Relaxed surfaces of Al2SiTe (P-3m1)

Miller indices refer to the conventional cell with roughly a = 4.1 Å, c = 14.0 Å. A slab's termination, or an adsorbate's site, needn't be the most stable one. Unless it was free, the lattice is the bulk crystal's, which may come from another functional.

A (0001) slab (4 Al, 2 Si and 2 Te atoms), relaxed in r2SCAN with the first 4 atoms held:
8
Lattice="4.1393 0 0 -2.0696 3.5847 0 0 0 24.7689" pbc="T T F"
Si 2.07 1.195 10.768
Al 0 2.39 11.363
Al 2.07 1.195 13.406
Si 0 2.39 14.001
Te 0 2.39 7.13
Al 2.07 1.195 8.366
Al 0 2.39 16.403
Te 2.07 1.195 17.639
